Relaxed structures: Fm-3m Co(100) on R-3m SrZrN2(10-14)

4 cells of Co(100) on 1 of SrZrN2(10-14), with [001] along [1-210]; the film is strained by +1.0% and −3.8% in the plane and +1.5% along its normal. The learned potential PET-MAD placed the film on the substrate, for up to three pairs of terminations. DFT then relaxed up to 6 Å on each side of the interface, with the rest of the substrate held and the rest of the film rigid, and the same atoms of each slab alone.

The interface (28 Co, 20 N, 10 Sr and 10 Zr atoms), relaxed in r2SCAN+rVV10:
68
Lattice="3.3697 0 0 0 7.0762 0 0 0 50.4" pbc="T T F"
Sr 1.685 6.736 7.628
N 3.362 1.75 7.85
Zr 1.686 3.191 8.059
N 3.364 4.767 8.068
N 1.683 3.311 10.139
Sr 0.001 1.275 10.3
Zr 3.369 4.92 10.261
N 1.683 6.377 10.424
N 0 4.934 12.554
Sr 1.685 2.919 12.716
Zr 1.685 6.458 12.716
N 0 0.905 12.877
N 1.685 6.538 14.992
Zr 0 0.986 15.153
Sr 0 4.524 15.153
N 1.685 2.51 15.315
N 0 1.067 17.429
Zr 1.685 2.591 17.591
Sr 1.685 6.129 17.591
N 0 4.115 17.752
N 1.685 2.671 19.867
Sr 0 0.657 20.028
Zr 0 4.195 20.028
N 1.685 5.719 20.189
N 0 4.276 22.304
Sr 1.685 2.262 22.466
Zr 1.685 5.8 22.466
N 0 0.248 22.627
N 1.685 5.881 24.742
Zr 0 0.329 24.903
Sr 0 3.867 24.903
N 1.685 1.853 25.064
N 3.369 0.367 27.166
Zr 1.683 1.845 27.324
Sr 1.683 5.44 27.367
N 3.368 3.432 27.511
N 1.682 1.886 29.507
Zr 3.368 3.403 29.656
Sr 3.366 7.056 29.826
N 1.681 4.864 29.918
Co 1.677 4.821 31.896
Co 1.675 1.327 32.233
Co 3.359 3.05 32.466
Co 3.359 6.539 32.503
Co 3.359 1.245 34.092
Co 1.674 3.025 34.11
Co 3.359 4.77 34.055
Co 1.674 6.545 34.11
Co 1.674 1.233 35.872
Co 3.359 2.997 35.892
Co 1.674 4.77 35.865
Co 3.359 6.537 35.894
Co 3.359 1.229 37.66
Co 1.674 2.998 37.66
Co 3.359 4.767 37.66
Co 1.674 6.536 37.66
Co 1.674 1.229 39.438
Co 3.359 2.998 39.438
Co 1.674 4.767 39.438
Co 3.359 6.536 39.438
Co 3.359 1.229 41.216
Co 1.674 2.998 41.216
Co 3.359 4.767 41.216
Co 1.674 6.536 41.216
Co 1.674 1.229 42.993
Co 3.359 2.998 42.993
Co 1.674 4.767 42.993
Co 3.359 6.536 42.993

The slab of R-3m SrZrN2(10-14) alone (20 N, 10 Sr and 10 Zr atoms), relaxed in r2SCAN+rVV10:
40
Lattice="3.3697 0 0 0 7.0762 0 0 0 35.84" pbc="T T F"
Sr 1.685 6.736 6.737
N 3.362 1.75 6.959
Zr 1.686 3.191 7.168
N 3.364 4.767 7.177
N 1.683 3.311 9.248
Sr 0.001 1.275 9.409
Zr 3.369 4.92 9.37
N 1.683 6.377 9.533
N 0 4.934 11.664
Sr 1.685 2.919 11.825
Zr 1.685 6.458 11.825
N 0 0.905 11.986
N 1.685 6.538 14.101
Zr 0 0.986 14.262
Sr 0 4.524 14.262
N 1.685 2.51 14.424
N 0 1.067 16.538
Zr 1.685 2.591 16.7
Sr 1.685 6.129 16.7
N 0 4.115 16.861
N 1.685 2.671 18.976
Sr 0 0.657 19.137
Zr 0 4.195 19.137
N 1.685 5.719 19.299
N 0 4.276 21.413
Sr 1.685 2.262 21.575
Zr 1.685 5.8 21.575
N 0 0.248 21.736
N 1.685 5.881 23.851
Zr 0 0.329 24.012
Sr 0 3.867 24.012
N 1.685 1.853 24.174
N 0 0.414 26.308
Sr 1.686 5.519 26.442
Zr 1.685 1.869 26.473
N 0.001 3.47 26.6
N 1.685 2.009 28.664
Zr 0.002 3.591 28.675
N 1.685 5.022 28.889
Sr 0 0.058 29.108

The strained slab of Fm-3m Co(100) alone (28 Co atoms), relaxed in r2SCAN+rVV10:
28
Lattice="3.3697 0 0 0 7.0762 0 0 0 24" pbc="T T F"
Co 1.666 0.953 6.692
Co 3.351 2.722 6.692
Co 1.666 4.491 6.692
Co 3.351 6.26 6.692
Co 3.351 0.953 8.424
Co 1.666 2.722 8.424
Co 3.351 4.491 8.424
Co 1.666 6.26 8.424
Co 1.667 0.953 10.216
Co 3.351 2.722 10.216
Co 1.667 4.491 10.216
Co 3.351 6.26 10.216
Co 3.351 0.953 12
Co 1.667 2.722 12
Co 3.351 4.491 12
Co 1.667 6.26 12
Co 1.667 0.953 13.778
Co 3.351 2.722 13.778
Co 1.667 4.491 13.778
Co 3.351 6.26 13.778
Co 3.351 0.953 15.555
Co 1.667 2.722 15.555
Co 3.351 4.491 15.555
Co 1.667 6.26 15.555
Co 1.667 0.953 17.333
Co 3.351 2.722 17.333
Co 1.667 4.491 17.333
Co 3.351 6.26 17.333
